Relaxed crystal structures

Ta2Nb3 (Fmmm), relaxed in r2SCAN:
{"group": "Fmmm", "cell": {"a": 3.305, "b": 4.662, "c": 23.418}, "sites": [["Ta", "8i", 0, 0, 0.2003], ["Nb", "4a", 0, 0, 0], ["Nb", "8i", 0, 0, 0.3996]]}

Nb3P (P42/n), no spin, relaxed in r2SCAN:
{"group": "P4_2/n", "origin": 2, "cell": {"a": 10.141, "c": 5.114}, "sites": [["Nb", "8g", 0.164, 0.6535, 0.724], ["Nb", "8g", 0.1049, 0.2628, 0.5168], ["Nb", "8g", 0.0586, 0.5364, 0.2383], ["P", "8g", 0.0431, 0.2744, 0.0211]]}

Nb54C (P4/mmm), no spin, relaxed in r2SCAN:
{"group": "P4/mmm", "cell": {"a": 9.903, "c": 10.015}, "sites": [["C", "1a", 0, 0, 0], ["Nb", "2g", 0, 0, 0.2066], ["Nb", "1b", 0, 0, 0.5], ["Nb", "8s", 0.3351, 0, 0.1664], ["Nb", "4m", 0.3352, 0, 0.5], ["Nb", "8r", 0.3343, 0.3343, 0.1664], ["Nb", "4k", 0.3338, 0.3338, 0.5], ["Nb", "4j", 0.1593, 0.1593, 0], ["Nb", "8r", 0.1721, 0.1721, 0.3375], ["Nb", "4n", 0.1677, 0.5, 0], ["Nb", "8t", 0.1657, 0.5, 0.3324], ["Nb", "1c", 0.5, 0.5, 0], ["Nb", "2h", 0.5, 0.5, 0.3326]]}

Ta2Nb3 (Fmmm), relaxed in MS2:
{"group": "Fmmm", "cell": {"a": 3.288, "b": 4.631, "c": 23.259}, "sites": [["Ta", "8i", 0, 0, 0.2007], ["Nb", "4a", 0, 0, 0], ["Nb", "8i", 0, 0, 0.3991]]}

Nb3B2 (P4/mbm), no spin, relaxed in r2SCAN:
{"group": "P4/mbm", "cell": {"a": 6.206, "c": 3.296}, "sites": [["Nb", "2a", 0, 0, 0], ["Nb", "4h", 0.1784, 0.6784, 0.5], ["B", "4g", 0.3946, 0.8946, 0]]}
